Relaxed structures from a DFT study of SiH2I adsorbed on Si-terminated ZrSi2(021) (axes c < a < b)

They can include metastable forms and reference structures, such as a clean host or a free molecule. Learned potentials proposed many of the starting structures, and made any amorphous part.

A slab (H2ISi37Zr18), relaxed in rev-vdW-DF2 with the first 30 atoms held:
58
Lattice="9.9472 0 0 -3.7619 9.2084 0 0 0 25" pbc="T T F"
Si 2.498 0.55 6
Si 4.559 3.619 6
Si 6.621 6.689 6
Si 7.399 1.712 6.352
Si -0.487 4.781 6.352
Si 1.575 7.851 6.352
Zr 9.669 0.187 7.045
Zr 1.783 3.256 7.045
Zr 3.845 6.326 7.045
Zr 4.782 1.242 7.301
Zr 6.844 4.311 7.301
Zr -1.041 7.381 7.301
Si -0.833 2.787 7.994
Si 1.229 5.856 7.994
Si 3.291 8.926 7.994
Si 2.007 0.879 8.345
Si 4.068 3.949 8.345
Si 6.13 7.018 8.345
Si 5.917 2.707 9.291
Si -1.969 5.777 9.291
Si 0.093 8.846 9.291
Si 8.756 0.8 9.642
Si 0.871 3.869 9.642
Si 2.932 6.939 9.642
Zr 3.141 2.345 10.335
Zr 5.202 5.414 10.335
Zr -2.683 8.484 10.335
Zr 6.14 0.33 10.591
Zr 8.202 3.4 10.591
Zr 0.316 6.469 10.591
Si 0.507 1.889 11.278
Si 2.577 4.961 11.274
Si 4.631 8.018 11.277
Si -0.396 9.176 11.642
Si 5.41 3.058 11.66
Si -2.485 6.113 11.66
Si 7.242 1.823 12.585
Si -0.648 4.883 12.582
Si 1.419 7.956 12.591
Si 2.277 2.956 13.013
Si 4.325 5.994 12.994
Si -3.578 9.054 13.022
Zr 4.595 1.386 13.623
Zr -1.247 7.502 13.622
Zr 6.629 4.457 13.65
Zr -0.405 2.501 13.867
Zr 1.675 5.556 13.865
Zr 3.736 8.622 13.869
Si 1.94 0.935 14.389
Si 3.903 4.089 14.547
Si 5.936 7.105 14.532
Si 7.014 1.947 14.922
Si -0.853 5.053 14.918
Si 1.201 8.1 14.929
H -0.309 2.449 16.017
Si 1.012 1.698 16.369
H 1.801 2.702 17.137
I -3.528 9.152 17.919

A slab (H2ISi37Zr18), relaxed in rev-vdW-DF2 with the first 30 atoms held:
58
Lattice="9.9472 0 0 -3.7619 9.2084 0 0 0 25" pbc="T T F"
Si 2.498 0.55 6
Si 4.559 3.619 6
Si 6.621 6.689 6
Si 7.399 1.712 6.352
Si -0.487 4.781 6.352
Si 1.575 7.851 6.352
Zr 9.669 0.187 7.045
Zr 1.783 3.256 7.045
Zr 3.845 6.326 7.045
Zr 4.782 1.242 7.301
Zr 6.844 4.311 7.301
Zr -1.041 7.381 7.301
Si -0.833 2.787 7.994
Si 1.229 5.856 7.994
Si 3.291 8.926 7.994
Si 2.007 0.879 8.345
Si 4.068 3.949 8.345
Si 6.13 7.018 8.345
Si 5.917 2.707 9.291
Si -1.969 5.777 9.291
Si 0.093 8.846 9.291
Si 8.756 0.8 9.642
Si 0.871 3.869 9.642
Si 2.932 6.939 9.642
Zr 3.141 2.345 10.335
Zr 5.202 5.414 10.335
Zr -2.683 8.484 10.335
Zr 6.14 0.33 10.591
Zr 8.202 3.4 10.591
Zr 0.316 6.469 10.591
Si 0.512 1.876 11.293
Si 2.57 4.959 11.266
Si 4.633 8.017 11.267
Si 5.4 3.063 11.658
Si -2.494 6.139 11.678
Si -0.424 9.18 11.662
Si 7.227 1.831 12.578
Si -0.675 4.917 12.595
Si 1.394 7.969 12.599
Si 2.288 3.005 12.978
Si 4.293 5.992 12.959
Si -3.582 9.065 13.004
Zr 4.574 1.399 13.619
Zr 6.607 4.467 13.65
Zr -1.265 7.527 13.73
Zr -0.414 2.512 13.829
Zr 1.664 5.566 13.861
Zr 3.736 8.632 13.853
Si 1.827 1.029 14.398
Si 3.891 4.095 14.539
Si 5.875 7.074 14.493
Si 7.036 1.962 14.913
Si -0.851 5.011 14.94
Si 1.236 8.124 14.938
H -1.395 7.552 15.874
Si -1.713 9.018 16.345
H 3.207 0.15 17.219
I 6.269 8.715 17.844

A slab (H2ISi37Zr18), relaxed in rev-vdW-DF2 with the first 30 atoms held:
58
Lattice="9.9472 0 0 -3.7619 9.2084 0 0 0 25" pbc="T T F"
Si 2.498 0.55 6
Si 4.559 3.619 6
Si 6.621 6.689 6
Si 7.399 1.712 6.352
Si -0.487 4.781 6.352
Si 1.575 7.851 6.352
Zr 9.669 0.187 7.045
Zr 1.783 3.256 7.045
Zr 3.845 6.326 7.045
Zr 4.782 1.242 7.301
Zr 6.844 4.311 7.301
Zr -1.041 7.381 7.301
Si -0.833 2.787 7.994
Si 1.229 5.856 7.994
Si 3.291 8.926 7.994
Si 2.007 0.879 8.345
Si 4.068 3.949 8.345
Si 6.13 7.018 8.345
Si 5.917 2.707 9.291
Si -1.969 5.777 9.291
Si 0.093 8.846 9.291
Si 8.756 0.8 9.642
Si 0.871 3.869 9.642
Si 2.932 6.939 9.642
Zr 3.141 2.345 10.335
Zr 5.202 5.414 10.335
Zr -2.683 8.484 10.335
Zr 6.14 0.33 10.591
Zr 8.202 3.4 10.591
Zr 0.316 6.469 10.591
Si 0.507 1.889 11.279
Si 2.578 4.961 11.274
Si 4.632 8.017 11.277
Si -0.396 9.176 11.642
Si 5.41 3.058 11.66
Si -2.486 6.114 11.661
Si 7.242 1.823 12.586
Si -0.649 4.883 12.583
Si 1.419 7.956 12.591
Si 2.276 2.956 13.014
Si 4.326 5.994 12.995
Si -3.578 9.054 13.022
Zr 4.594 1.387 13.624
Zr -1.248 7.502 13.622
Zr 6.628 4.457 13.651
Zr -0.405 2.501 13.867
Zr 1.674 5.556 13.865
Zr 3.735 8.622 13.868
Si 1.94 0.933 14.39
Si 3.902 4.088 14.549
Si 5.935 7.106 14.532
Si 7.014 1.946 14.922
Si -0.854 5.053 14.918
Si 1.2 8.1 14.928
H -0.308 2.452 16.017
Si 1.011 1.697 16.369
H 1.8 2.701 17.138
I -3.537 9.154 17.916

A slab (H2ISi37Zr18), relaxed in rev-vdW-DF2 with the first 30 atoms held:
58
Lattice="9.9472 0 0 -3.7619 9.2084 0 0 0 25" pbc="T T F"
Si 2.498 0.55 6
Si 4.559 3.619 6
Si 6.621 6.689 6
Si 7.399 1.712 6.352
Si -0.487 4.781 6.352
Si 1.575 7.851 6.352
Zr 9.669 0.187 7.045
Zr 1.783 3.256 7.045
Zr 3.845 6.326 7.045
Zr 4.782 1.242 7.301
Zr 6.844 4.311 7.301
Zr -1.041 7.381 7.301
Si -0.833 2.787 7.994
Si 1.229 5.856 7.994
Si 3.291 8.926 7.994
Si 2.007 0.879 8.345
Si 4.068 3.949 8.345
Si 6.13 7.018 8.345
Si 5.917 2.707 9.291
Si -1.969 5.777 9.291
Si 0.093 8.846 9.291
Si 8.756 0.8 9.642
Si 0.871 3.869 9.642
Si 2.932 6.939 9.642
Zr 3.141 2.345 10.335
Zr 5.202 5.414 10.335
Zr -2.683 8.484 10.335
Zr 6.14 0.33 10.591
Zr 8.202 3.4 10.591
Zr 0.316 6.469 10.591
Si 0.504 1.88 11.296
Si 2.574 4.956 11.26
Si 4.636 8.022 11.267
Si 5.41 3.04 11.649
Si -2.471 6.106 11.666
Si -0.417 9.201 11.65
Si 7.244 1.82 12.591
Si -0.615 4.868 12.628
Si 1.401 7.969 12.597
Si 2.246 2.966 13.007
Si 4.329 6.025 12.993
Si -3.606 9.066 12.985
Zr 4.564 1.394 13.64
Zr 6.582 4.438 13.634
Zr -1.279 7.573 13.599
Zr 1.689 5.571 13.848
Zr -0.388 2.472 13.913
Zr 3.716 8.63 13.855
Si 1.872 0.937 14.364
Si 3.953 4.064 14.44
Si 5.931 7.166 14.542
Si 7.007 1.948 14.93
Si 1.201 8.1 14.946
Si -1.145 5.199 14.966
H 2.088 4.872 15.777
Si 0.6 4.94 16.395
I 0.39 2.505 17.08
H 0.711 5.752 17.642

A slab (H2ISi37Zr18), relaxed in rev-vdW-DF2 with the first 30 atoms held:
58
Lattice="9.9472 0 0 -3.7619 9.2084 0 0 0 25" pbc="T T F"
Si 2.498 0.55 6
Si 4.559 3.619 6
Si 6.621 6.689 6
Si 7.399 1.712 6.352
Si -0.487 4.781 6.352
Si 1.575 7.851 6.352
Zr 9.669 0.187 7.045
Zr 1.783 3.256 7.045
Zr 3.845 6.326 7.045
Zr 4.782 1.242 7.301
Zr 6.844 4.311 7.301
Zr -1.041 7.381 7.301
Si -0.833 2.787 7.994
Si 1.229 5.856 7.994
Si 3.291 8.926 7.994
Si 2.007 0.879 8.345
Si 4.068 3.949 8.345
Si 6.13 7.018 8.345
Si 5.917 2.707 9.291
Si -1.969 5.777 9.291
Si 0.093 8.846 9.291
Si 8.756 0.8 9.642
Si 0.871 3.869 9.642
Si 2.932 6.939 9.642
Zr 3.141 2.345 10.335
Zr 5.202 5.414 10.335
Zr -2.683 8.484 10.335
Zr 6.14 0.33 10.591
Zr 8.202 3.4 10.591
Zr 0.316 6.469 10.591
Si 0.513 1.886 11.274
Si 2.574 4.953 11.265
Si 4.633 8.021 11.274
Si -2.471 6.128 11.649
Si -0.422 9.179 11.649
Si 5.411 3.047 11.67
Si 7.251 1.811 12.636
Si -0.655 4.897 12.595
Si 1.404 7.963 12.595
Si 2.26 2.965 12.983
Si 4.295 5.995 12.983
Si -3.578 9.085 12.986
Zr 4.516 1.378 13.618
Zr 6.617 4.506 13.618
Zr -1.262 7.53 13.649
Zr -0.373 2.483 13.876
Zr 1.66 5.567 13.858
Zr 3.745 8.615 13.876
Si 1.902 0.996 14.415
Si 5.983 7.072 14.414
Si 3.859 4.089 14.534
Si -0.86 5.025 14.938
Si 1.208 8.104 14.938
Si 6.745 2.15 14.997
H -0.045 1.501 15.71
H 4.781 8.68 15.707
Si 8.413 1.028 16.061
I 8.447 1.002 18.509
